Relaxed structures: P63/mmc Zr(0001) on Pm-3m FeNi3(111)

7 cells of Zr(0001) on 3 of FeNi3(111), with [1-540] along [1-21]; the film is strained by +0.3% and +0.3% in the plane and −0.1% along its normal. The learned potential PET-MAD placed the film on the substrate, for up to three pairs of terminations. DFT then relaxed up to 6 Å on each side of the interface, with the rest of the substrate held and the rest of the film rigid, and the same atoms of each slab alone.

The strained slab of P63/mmc Zr(0001) alone (Zr35), relaxed in r2SCAN+rVV10:
35
Lattice="0 8.5845 0 -7.4344 -4.2923 0 0 0 24" pbc="T T F"
Zr -2.86 -0.569 6.967
Zr -6.047 0.044 6.968
Zr -0.736 1.884 6.967
Zr -3.921 2.497 6.967
Zr -7.108 3.109 6.969
Zr -1.798 4.95 6.968
Zr -4.984 5.564 6.967
Zr -6.423 -1.739 9.376
Zr -1.113 0.102 9.376
Zr -4.3 0.715 9.376
Zr -2.175 3.168 9.377
Zr -5.361 3.78 9.376
Zr -0.052 5.62 9.377
Zr -3.237 6.234 9.376
Zr -2.864 -0.516 11.999
Zr -6.051 0.097 11.999
Zr -0.74 1.937 11.999
Zr -3.926 2.55 11.999
Zr -7.113 3.163 11.999
Zr -1.802 5.003 11.999
Zr -4.988 5.616 11.999
Zr -6.407 -1.748 14.605
Zr -1.097 0.092 14.605
Zr -4.283 0.705 14.605
Zr -2.159 3.158 14.605
Zr -5.345 3.771 14.605
Zr -0.035 5.611 14.605
Zr -3.221 6.224 14.605
Zr -2.878 -0.52 17.028
Zr -6.064 0.093 17.028
Zr -0.754 1.932 17.028
Zr -3.94 2.546 17.028
Zr -7.126 3.159 17.028
Zr -1.816 4.998 17.028
Zr -5.002 5.611 17.028
